Relaxed structures from a DFT study of the reaction GaMe3 → GaMe2* + Me* (dissociative adsorption) on bare amorphous InGaZnO4

They can include metastable forms, forms that only their symmetry keeps from distorting, and reference structures, such as a clean host or a free molecule. Many lattices were held, and may come from another functional. Learned potentials proposed many of the starting structures, and made any amorphous part.

A slab (3 C, 13 Ga, 15 H, 12 In, 51 O and 12 Zn atoms), relaxed in r2SCAN+rVV10 with the first 49 atoms held:
106
Lattice="10.829 0 0 0.3179 10.7511 0 0 0 27.5" pbc="T T F"
H 6.159 1.301 6.038
H 9.985 6.903 6
O 6.706 1.677 6.732
H 1.831 8.44 6.737
O 10.09 6.826 6.95
O 8.868 9.608 7.05
H 6.772 5.285 7.134
O 2.513 8.651 7.381
H 3.297 10.146 7.561
Zn 3.717 7.121 7.902
Zn 6.086 3.032 8.03
O 6.423 4.947 7.963
O 2.601 5.678 8.016
In 7.698 0.346 8.124
Zn 0.766 6.134 8.088
Ga 9.493 8.29 8.071
O 3.888 10.652 8.162
O 5.386 7.717 8.442
O 4.489 2.702 9.114
O 0.259 7.92 9.051
O 1.716 3.176 9.243
Zn 1.709 9.127 9.236
Ga 4.83 9.322 9.173
O 7.258 2.042 9.269
In 2.622 1.39 9.402
H 9.552 5.044 9.396
O 10.501 5.272 9.447
O 6.345 10.305 9.376
O 8.415 7.617 9.45
In 3.377 4.463 9.578
In 6.727 6.307 9.645
O 9.246 10.389 9.787
O 0.994 0.127 9.881
O 3.435 8.629 10.243
In 5.629 1.426 10.6
O 8.09 4.944 10.619
O 4.987 5.459 10.582
Ga 10.218 0.599 10.681
O 9.913 2.411 10.734
Zn 8.079 2.971 10.749
In 10.23 7.105 10.838
In 7.68 9.351 10.783
In 0.573 3.853 10.89
O 3.678 0.929 11.12
O 2.184 5.177 11.183
Zn 4.381 7.154 11.381
O 6.287 7.765 11.385
O 6.467 2.804 11.964
Zn 2.419 8.977 11.968
O 6.548 0.065 11.996
O 0.601 8.419 11.995
O 10.427 5.496 12.206
O 8.827 8.279 12.177
Zn 5.712 4.565 12.279
O 1.48 2.464 12.435
Ga 8.699 4.946 12.449
O 9.937 0.288 12.52
Ga 2.925 1.283 12.799
O 3.252 7.344 12.926
Ga 7.138 7.523 13.123
Ga 10.186 9.247 13.118
In 2.405 5.435 13.206
O 7.169 5.655 13.183
O 2.874 10.273 13.289
O 9.039 3.348 13.392
O 4.284 4.595 13.601
In 6.406 1.153 13.685
In 10.633 1.941 13.662
O 4.351 1.711 13.921
O 5.798 8.433 14.208
Zn 3.904 8.499 14.394
O 8.391 7.872 14.559
O 1.28 4.787 14.819
O 10.728 9.667 14.839
Ga 4.737 3.321 14.855
O 1.374 1.529 15.015
O 6.556 2.882 14.97
Zn 1.874 10.409 14.99
Ga 8.284 3.37 15.117
O 7.54 10.674 15.193
Ga 7.045 8.941 15.506
O 9.458 1.998 15.676
O 2.523 8.748 15.705
O 8.857 4.998 15.79
Zn 0.755 8.189 15.879
Ga 10.739 5.163 16.013
Zn 9.006 -0.001 16.079
In 2.018 3.121 16.134
Ga 8.541 6.85 16.114
O 3.935 3.436 16.454
O 10.415 6.902 16.51
O 7.226 7.788 16.931
O 0.398 3.861 17.191
H 1.031 0.335 17.506
Ga 10.122 2.312 17.597
H 7.745 3.322 17.855
C 9.53 9.926 17.863
H 8.756 9.169 18.007
H 10.504 9.441 18.006
C 0.795 1.16 18.181
H 1.714 1.744 18.35
C 8.493 2.877 18.52
H 9.427 10.655 18.67
H 8.015 2.035 19.024
H 0.555 0.715 19.151
H 8.748 3.629 19.272

A slab (3 C, 13 Ga, 15 H, 12 In, 51 O and 12 Zn atoms), relaxed in r2SCAN+rVV10 with the first 49 atoms held:
106
Lattice="10.829 0 0 0.3179 10.7511 0 0 0 27.5" pbc="T T F"
H 6.159 1.301 6.038
H 9.985 6.903 6
O 6.706 1.677 6.732
H 1.831 8.44 6.737
O 10.09 6.826 6.95
O 8.868 9.608 7.05
H 6.772 5.285 7.134
O 2.513 8.651 7.381
H 3.297 10.146 7.561
Zn 3.717 7.121 7.902
Zn 6.086 3.032 8.03
O 6.423 4.947 7.963
O 2.601 5.678 8.016
In 7.698 0.346 8.124
Zn 0.766 6.134 8.088
Ga 9.493 8.29 8.071
O 3.888 10.652 8.162
O 5.386 7.717 8.442
O 4.489 2.702 9.114
O 0.259 7.92 9.051
O 1.716 3.176 9.243
Zn 1.709 9.127 9.236
Ga 4.83 9.322 9.173
O 7.258 2.042 9.269
In 2.622 1.39 9.402
H 9.552 5.044 9.396
O 10.501 5.272 9.447
O 6.345 10.305 9.376
O 8.415 7.617 9.45
In 3.377 4.463 9.578
In 6.727 6.307 9.645
O 9.246 10.389 9.787
O 0.994 0.127 9.881
O 3.435 8.629 10.243
In 5.629 1.426 10.6
O 8.09 4.944 10.619
O 4.987 5.459 10.582
Ga 10.218 0.599 10.681
O 9.913 2.411 10.734
Zn 8.079 2.971 10.749
In 10.23 7.105 10.838
In 7.68 9.351 10.783
In 0.573 3.853 10.89
O 3.678 0.929 11.12
O 2.184 5.177 11.183
Zn 4.381 7.154 11.381
O 6.287 7.765 11.385
O 6.467 2.804 11.964
Zn 2.419 8.977 11.968
O 6.548 0.056 12.021
O 0.606 8.411 12.004
O 10.455 5.542 12.209
O 8.818 8.284 12.196
Zn 5.702 4.553 12.278
O 1.509 2.469 12.447
Ga 8.699 5.038 12.41
O 9.987 0.265 12.521
Ga 2.933 1.256 12.806
O 3.232 7.308 12.922
Ga 7.122 7.527 13.133
Ga 10.197 9.237 13.118
O 9.022 3.437 13.235
In 2.351 5.39 13.231
O 7.144 5.667 13.174
O 2.882 10.246 13.301
In 10.635 2 13.61
O 4.25 4.573 13.575
In 6.409 1.126 13.724
O 4.343 1.673 13.94
O 5.806 8.407 14.264
Zn 3.908 8.458 14.368
O 8.377 7.802 14.578
Ga 4.706 3.313 14.837
O 6.524 2.885 14.933
Ga 8.256 3.398 14.947
O 1.23 4.66 14.853
O 10.677 9.564 14.9
Zn 1.863 10.349 15
O 1.322 1.442 15.059
O 9.336 1.947 15.269
O 7.524 10.623 15.283
Ga 7.07 8.876 15.563
O 2.517 8.681 15.676
Zn 9.068 0.113 15.812
O 8.838 4.92 15.839
Zn 0.805 8.014 15.825
Ga 10.718 4.97 16.123
Ga 8.602 6.789 16.127
In 2.021 2.988 16.202
O 3.925 3.441 16.439
O 10.47 6.772 16.523
H 10.614 0.719 16.996
O 7.424 7.838 17.032
O 0.423 3.692 17.299
H 8.919 1.164 17.687
C 9.916 0.743 17.842
H 2.327 1.083 18.006
H 10.254 10.608 18.473
Ga 0.099 2.338 18.739
C 1.993 1.71 18.851
H 2.732 2.504 18.999
H 8.986 3.707 19.647
H 2.071 1.044 19.718
C 9.895 3.296 20.095
H 10.473 4.123 20.514
H 9.597 2.635 20.912

A slab (3 C, 13 Ga, 15 H, 12 In, 51 O and 12 Zn atoms), relaxed in r2SCAN+rVV10 with the first 49 atoms held:
106
Lattice="10.829 0 0 0.3179 10.7511 0 0 0 27.5" pbc="T T F"
H 6.159 1.301 6.038
H 9.985 6.903 6
O 6.706 1.677 6.732
H 1.831 8.44 6.737
O 10.09 6.826 6.95
O 8.868 9.608 7.05
H 6.772 5.285 7.134
O 2.513 8.651 7.381
H 3.297 10.146 7.561
Zn 3.717 7.121 7.902
Zn 6.086 3.032 8.03
O 6.423 4.947 7.963
O 2.601 5.678 8.016
In 7.698 0.346 8.124
Zn 0.766 6.134 8.088
Ga 9.493 8.29 8.071
O 3.888 10.652 8.162
O 5.386 7.717 8.442
O 4.489 2.702 9.114
O 0.259 7.92 9.051
O 1.716 3.176 9.243
Zn 1.709 9.127 9.236
Ga 4.83 9.322 9.173
O 7.258 2.042 9.269
In 2.622 1.39 9.402
H 9.552 5.044 9.396
O 10.501 5.272 9.447
O 6.345 10.305 9.376
O 8.415 7.617 9.45
In 3.377 4.463 9.578
In 6.727 6.307 9.645
O 9.246 10.389 9.787
O 0.994 0.127 9.881
O 3.435 8.629 10.243
In 5.629 1.426 10.6
O 8.09 4.944 10.619
O 4.987 5.459 10.582
Ga 10.218 0.599 10.681
O 9.913 2.411 10.734
Zn 8.079 2.971 10.749
In 10.23 7.105 10.838
In 7.68 9.351 10.783
In 0.573 3.853 10.89
O 3.678 0.929 11.12
O 2.184 5.177 11.183
Zn 4.381 7.154 11.381
O 6.287 7.765 11.385
O 6.467 2.804 11.964
Zn 2.419 8.977 11.968
O 6.549 0.057 12.02
O 0.606 8.413 12.002
O 10.454 5.541 12.209
O 8.819 8.286 12.195
Zn 5.703 4.554 12.278
O 1.511 2.474 12.444
Ga 8.699 5.036 12.411
O 9.989 0.269 12.523
Ga 2.933 1.258 12.806
O 3.231 7.305 12.922
Ga 7.122 7.527 13.133
Ga 10.198 9.241 13.116
O 9.022 3.435 13.239
In 2.351 5.384 13.232
O 7.144 5.667 13.174
O 2.882 10.247 13.298
In 10.641 2.007 13.612
O 4.252 4.573 13.576
In 6.408 1.128 13.721
O 4.344 1.673 13.939
O 5.806 8.406 14.266
Zn 3.908 8.45 14.371
O 8.377 7.802 14.576
Ga 4.706 3.313 14.838
O 6.526 2.884 14.935
O 1.23 4.654 14.853
O 10.676 9.566 14.9
Ga 8.257 3.396 14.953
Zn 1.868 10.351 14.998
O 1.334 1.445 15.051
O 9.347 1.953 15.279
O 7.525 10.625 15.282
Ga 7.07 8.877 15.563
O 2.517 8.683 15.677
Zn 9.069 0.117 15.799
O 8.84 4.921 15.839
Zn 0.806 8.016 15.825
Ga 10.72 4.969 16.122
Ga 8.604 6.79 16.126
In 2.02 2.981 16.218
O 3.925 3.445 16.439
O 10.472 6.772 16.52
H 10.617 0.668 17.001
O 7.431 7.842 17.033
O 0.42 3.695 17.306
H 8.937 1.171 17.676
C 9.928 0.742 17.853
H 2.351 1.011 17.926
H 10.234 10.61 18.49
Ga 0.146 2.311 18.731
C 2.046 1.665 18.761
H 2.812 2.437 18.889
H 2.122 1.012 19.639
H 9.89 4.284 19.918
C 10.061 3.24 20.194
H 9.096 2.785 20.423
H 10.667 3.231 21.104

A slab (3 C, 13 Ga, 15 H, 12 In, 51 O and 12 Zn atoms), relaxed in r2SCAN+rVV10 with the first 49 atoms held:
106
Lattice="10.829 0 0 0.3179 10.7511 0 0 0 27.5" pbc="T T F"
H 6.159 1.301 6.038
H 9.985 6.903 6
O 6.706 1.677 6.732
H 1.831 8.44 6.737
O 10.09 6.826 6.95
O 8.868 9.608 7.05
H 6.772 5.285 7.134
O 2.513 8.651 7.381
H 3.297 10.146 7.561
Zn 3.717 7.121 7.902
Zn 6.086 3.032 8.03
O 6.423 4.947 7.963
O 2.601 5.678 8.016
In 7.698 0.346 8.124
Zn 0.766 6.134 8.088
Ga 9.493 8.29 8.071
O 3.888 10.652 8.162
O 5.386 7.717 8.442
O 4.489 2.702 9.114
O 0.259 7.92 9.051
O 1.716 3.176 9.243
Zn 1.709 9.127 9.236
Ga 4.83 9.322 9.173
O 7.258 2.042 9.269
In 2.622 1.39 9.402
H 9.552 5.044 9.396
O 10.501 5.272 9.447
O 6.345 10.305 9.376
O 8.415 7.617 9.45
In 3.377 4.463 9.578
In 6.727 6.307 9.645
O 9.246 10.389 9.787
O 0.994 0.127 9.881
O 3.435 8.629 10.243
In 5.629 1.426 10.6
O 8.09 4.944 10.619
O 4.987 5.459 10.582
Ga 10.218 0.599 10.681
O 9.913 2.411 10.734
Zn 8.079 2.971 10.749
In 10.23 7.105 10.838
In 7.68 9.351 10.783
In 0.573 3.853 10.89
O 3.678 0.929 11.12
O 2.184 5.177 11.183
Zn 4.381 7.154 11.381
O 6.287 7.765 11.385
O 6.467 2.804 11.964
Zn 2.419 8.977 11.968
O 6.564 0.064 12.011
O 0.61 8.421 11.991
O 10.435 5.526 12.2
O 8.829 8.287 12.191
Zn 5.691 4.559 12.3
O 1.512 2.47 12.404
Ga 8.69 5.004 12.431
O 9.995 0.297 12.547
Ga 2.928 1.27 12.809
O 3.225 7.31 12.908
Ga 7.13 7.538 13.142
Ga 10.205 9.251 13.084
In 2.352 5.389 13.239
O 7.148 5.676 13.178
O 9.009 3.408 13.304
O 2.898 10.242 13.303
In 10.675 2.076 13.638
O 4.254 4.572 13.613
In 6.394 1.175 13.682
O 4.352 1.682 13.915
O 5.797 8.419 14.238
Zn 3.918 8.514 14.287
O 8.355 7.869 14.594
O 1.186 4.699 14.818
O 6.535 2.891 14.945
Ga 4.69 3.291 14.874
O 10.695 9.608 14.879
O 1.417 1.516 14.993
Ga 8.275 3.386 15.047
Zn 1.85 10.413 14.978
O 7.491 10.645 15.233
O 9.423 1.966 15.407
Zn 9.029 0.14 15.464
O 2.491 8.678 15.602
Ga 6.987 8.91 15.591
O 8.843 4.952 15.842
Zn 0.727 8.109 15.924
Ga 8.552 6.804 16.119
Ga 10.736 5.043 16.195
H 4.743 10.333 16.206
In 1.951 3.078 16.268
O 3.904 3.331 16.469
O 10.403 6.842 16.55
O 7.348 7.825 17.021
C 4.696 9.992 17.253
H 0.813 0.144 17.442
O 0.474 3.842 17.386
H 5.538 9.323 17.484
H 3.777 6.512 17.563
Ga 3.02 8.969 17.576
H 4.514 0.143 17.856
H 0.393 9.361 17.956
C 1.313 9.97 18.011
H 2.115 6.61 18.181
C 3.097 7.099 18.191
H 1.361 10.275 19.063
H 3.47 7.028 19.217

A slab (3 C, 13 Ga, 15 H, 12 In, 51 O and 12 Zn atoms), relaxed in r2SCAN+rVV10 with the first 49 atoms held:
106
Lattice="10.829 0 0 0.3179 10.7511 0 0 0 27.5" pbc="T T F"
H 6.159 1.301 6.038
H 9.985 6.903 6
O 6.706 1.677 6.732
H 1.832 8.44 6.737
O 10.09 6.826 6.95
O 8.868 9.608 7.05
H 6.772 5.285 7.134
O 2.513 8.651 7.381
H 3.297 10.146 7.561
Zn 3.717 7.121 7.902
Zn 6.086 3.032 8.03
O 6.423 4.947 7.963
O 2.601 5.678 8.016
In 7.698 0.346 8.124
Zn 0.766 6.134 8.088
Ga 9.493 8.29 8.071
O 3.888 10.652 8.162
O 5.386 7.717 8.442
O 4.489 2.702 9.114
O 0.259 7.92 9.051
O 1.716 3.176 9.243
Zn 1.709 9.127 9.236
Ga 4.83 9.322 9.173
O 7.258 2.042 9.269
In 2.622 1.39 9.402
H 9.552 5.044 9.396
O 10.501 5.272 9.447
O 8.415 7.617 9.45
O 6.345 10.305 9.376
In 3.377 4.463 9.578
In 6.727 6.307 9.645
O 9.246 10.39 9.787
O 0.994 0.127 9.881
O 3.435 8.628 10.243
In 5.629 1.426 10.6
O 8.09 4.944 10.619
O 4.987 5.459 10.582
Ga 10.218 0.599 10.681
O 9.913 2.411 10.734
Zn 8.079 2.971 10.749
In 10.23 7.105 10.838
In 7.68 9.351 10.783
In 0.573 3.853 10.89
O 3.678 0.929 11.12
O 2.184 5.177 11.183
Zn 4.381 7.154 11.381
O 6.286 7.765 11.385
O 6.467 2.804 11.964
Zn 2.419 8.978 11.968
O 6.548 0.056 12.021
O 0.606 8.412 12.004
O 10.455 5.541 12.208
O 8.819 8.285 12.195
Zn 5.704 4.554 12.277
O 1.511 2.469 12.443
Ga 8.7 5.037 12.41
O 9.988 0.266 12.522
Ga 2.935 1.257 12.807
O 3.234 7.309 12.923
Ga 7.125 7.528 13.133
Ga 10.198 9.238 13.118
O 9.023 3.435 13.235
In 2.354 5.39 13.23
O 7.146 5.667 13.174
O 2.886 10.245 13.301
In 10.64 2.002 13.61
O 4.254 4.573 13.574
In 6.412 1.127 13.723
O 4.347 1.674 13.94
O 5.811 8.41 14.265
Zn 3.914 8.463 14.365
O 8.382 7.803 14.577
Ga 4.71 3.314 14.836
O 1.233 4.657 14.849
O 6.529 2.885 14.933
Ga 8.26 3.398 14.948
O 10.68 9.566 14.901
Zn 1.869 10.35 15.001
O 1.332 1.444 15.054
O 9.345 1.951 15.273
O 7.53 10.625 15.284
Ga 7.075 8.878 15.564
O 2.522 8.682 15.674
Zn 9.074 0.117 15.809
O 8.843 4.921 15.837
Zn 0.811 8.014 15.823
Ga 10.723 4.971 16.119
Ga 8.608 6.79 16.126
In 2.026 2.987 16.206
O 3.929 3.444 16.438
O 10.475 6.773 16.519
H 10.619 0.701 17
O 7.431 7.838 17.033
O 0.427 3.696 17.297
H 8.93 1.171 17.682
C 9.926 0.749 17.849
H 2.339 1.061 17.993
H 10.249 10.614 18.483
Ga 0.121 2.337 18.735
C 2.018 1.709 18.826
H 2.764 2.5 18.951
H 2.102 1.062 19.707
H 9.025 3.704 19.696
C 9.949 3.295 20.115
H 10.538 4.124 20.514
H 9.677 2.636 20.943

A slab (3 C, 13 Ga, 15 H, 12 In, 51 O and 12 Zn atoms), relaxed in r2SCAN+rVV10 with the first 49 atoms held:
106
Lattice="10.829 0 0 0.3179 10.7511 0 0 0 27.5" pbc="T T F"
H 6.159 1.301 6.038
H 9.985 6.903 6
O 6.706 1.677 6.732
H 1.831 8.44 6.737
O 10.09 6.826 6.95
O 8.868 9.608 7.05
H 6.772 5.285 7.134
O 2.513 8.651 7.381
H 3.297 10.146 7.561
Zn 3.717 7.121 7.902
Zn 6.086 3.032 8.03
O 6.423 4.947 7.963
O 2.601 5.678 8.016
In 7.698 0.346 8.124
Zn 0.766 6.134 8.088
Ga 9.493 8.29 8.071
O 3.888 10.652 8.162
O 5.386 7.717 8.442
O 4.489 2.702 9.114
O 0.259 7.92 9.051
O 1.716 3.176 9.243
Zn 1.709 9.127 9.236
Ga 4.83 9.322 9.173
O 7.258 2.042 9.269
In 2.622 1.39 9.402
H 9.552 5.044 9.396
O 10.501 5.272 9.447
O 6.345 10.305 9.376
O 8.415 7.617 9.45
In 3.377 4.463 9.578
In 6.727 6.307 9.645
O 9.246 10.389 9.787
O 0.994 0.127 9.881
O 3.435 8.629 10.243
In 5.629 1.426 10.6
O 8.09 4.944 10.619
O 4.987 5.459 10.582
Ga 10.218 0.599 10.681
O 9.913 2.411 10.734
Zn 8.079 2.971 10.749
In 10.23 7.105 10.838
In 7.68 9.351 10.783
In 0.573 3.853 10.89
O 3.678 0.929 11.12
O 2.184 5.177 11.183
Zn 4.381 7.154 11.381
O 6.287 7.765 11.385
O 6.467 2.804 11.964
Zn 2.419 8.977 11.968
O 0.581 8.457 11.931
O 6.71 0.155 11.966
O 10.429 5.551 12.21
Zn 5.707 4.568 12.299
O 1.491 2.496 12.419
Ga 8.681 5.03 12.436
O 8.768 8.294 12.383
O 10.004 0.322 12.533
Ga 2.878 1.263 12.792
O 3.206 7.34 12.953
Ga 10.224 9.3 13.046
In 2.342 5.407 13.235
O 7.151 5.721 13.186
Ga 7.077 7.584 13.179
O 8.992 3.406 13.257
O 2.736 10.282 13.312
In 6.319 1.195 13.646
In 10.641 2.08 13.638
O 4.251 4.608 13.591
O 5.731 8.77 13.715
O 4.283 1.698 13.914
Zn 3.902 8.46 14.421
O 1.184 4.746 14.825
O 6.472 2.916 14.908
Ga 4.639 3.321 14.853
O 10.543 9.577 14.87
O 1.32 1.551 15.045
Ga 8.225 3.342 14.987
Zn 1.765 10.456 15.015
O 7.787 7.826 15.072
O 9.301 1.871 15.328
O 7.272 10.731 15.313
Zn 8.825 0.059 15.377
Ga 6.434 9.102 15.405
O 8.823 4.9 15.722
O 2.277 8.758 15.757
Zn 0.567 8.067 15.891
Ga 10.674 5.058 16.136
O 4.892 8.672 16.237
In 1.914 3.1 16.3
Ga 8.322 6.625 16.376
O 3.865 3.422 16.452
O 10.246 6.834 16.535
H 3.39 0.741 16.953
O 0.409 3.885 17.366
Ga 3.441 8.984 17.396
C 2.928 0.166 17.765
H 6.261 6.41 17.831
H 1.871 0.445 17.866
H 3.176 6.502 17.879
C 7.301 6.681 18.027
C 3.054 7.406 18.483
H 7.316 7.684 18.46
H 3.428 0.463 18.691
H 7.725 5.983 18.75
H 2.036 7.419 18.882
H 3.738 7.332 19.333

A slab (3 C, 13 Ga, 15 H, 12 In, 51 O and 12 Zn atoms), relaxed in r2SCAN+rVV10 with the first 49 atoms held:
106
Lattice="10.829 0 0 0.3179 10.7511 0 0 0 27.5" pbc="T T F"
H 6.159 1.301 6.038
H 9.985 6.903 6
O 6.706 1.677 6.732
H 1.832 8.44 6.737
O 10.09 6.826 6.95
O 8.868 9.608 7.05
H 6.772 5.285 7.134
O 2.513 8.651 7.381
H 3.297 10.146 7.561
Zn 3.717 7.121 7.902
Zn 6.086 3.032 8.03
O 6.423 4.947 7.963
O 2.601 5.678 8.016
In 7.698 0.346 8.124
Zn 0.766 6.134 8.088
Ga 9.493 8.29 8.071
O 3.888 10.652 8.162
O 5.386 7.717 8.442
O 4.489 2.702 9.114
O 0.259 7.92 9.051
O 1.716 3.176 9.243
Zn 1.709 9.127 9.236
Ga 4.83 9.322 9.173
O 7.258 2.042 9.269
In 2.622 1.39 9.402
H 9.552 5.044 9.396
O 10.501 5.272 9.447
O 8.415 7.617 9.45
O 6.345 10.305 9.376
In 3.377 4.463 9.578
In 6.727 6.307 9.645
O 9.246 10.39 9.787
O 0.994 0.127 9.881
O 3.435 8.628 10.243
In 5.629 1.426 10.6
O 8.09 4.944 10.619
O 4.987 5.459 10.582
Ga 10.218 0.599 10.681
O 9.913 2.411 10.734
Zn 8.079 2.971 10.749
In 10.23 7.105 10.838
In 7.68 9.351 10.783
In 0.573 3.853 10.89
O 3.678 0.929 11.12
O 2.184 5.177 11.183
Zn 4.381 7.154 11.381
O 6.286 7.765 11.385
O 6.467 2.804 11.964
Zn 2.419 8.978 11.968
O 0.581 8.457 11.932
O 6.709 0.155 11.967
O 10.43 5.551 12.209
Zn 5.707 4.568 12.297
O 1.491 2.496 12.418
Ga 8.682 5.031 12.435
O 8.768 8.294 12.383
O 10.003 0.322 12.533
Ga 2.879 1.264 12.792
O 3.206 7.341 12.953
Ga 10.224 9.3 13.046
In 2.342 5.406 13.235
O 7.152 5.721 13.186
Ga 7.077 7.584 13.179
O 8.99 3.405 13.256
O 2.738 10.281 13.314
In 6.318 1.197 13.646
In 10.641 2.081 13.636
O 4.252 4.609 13.59
O 5.731 8.768 13.716
O 4.282 1.701 13.915
Zn 3.902 8.462 14.421
O 1.185 4.746 14.825
O 6.473 2.918 14.908
Ga 4.64 3.325 14.853
O 10.544 9.577 14.87
O 1.32 1.551 15.043
Ga 8.226 3.343 14.987
Zn 1.766 10.456 15.016
O 7.788 7.828 15.074
O 9.302 1.872 15.327
O 7.274 10.732 15.31
Zn 8.827 0.061 15.377
Ga 6.436 9.103 15.406
O 8.827 4.9 15.72
O 2.277 8.758 15.76
Zn 0.566 8.069 15.893
Ga 10.677 5.058 16.138
O 4.891 8.684 16.238
In 1.914 3.097 16.301
Ga 8.323 6.624 16.376
O 3.865 3.427 16.452
O 10.246 6.835 16.538
H 3.404 0.753 16.987
O 0.413 3.887 17.369
Ga 3.44 8.988 17.399
C 2.91 0.168 17.773
H 1.847 0.441 17.829
H 6.262 6.342 17.815
H 3.23 6.504 17.904
C 7.287 6.66 18.018
H 7.254 7.668 18.439
C 3.065 7.412 18.492
H 3.364 0.458 18.724
H 7.732 5.988 18.755
H 2.035 7.4 18.86
H 3.723 7.368 19.364
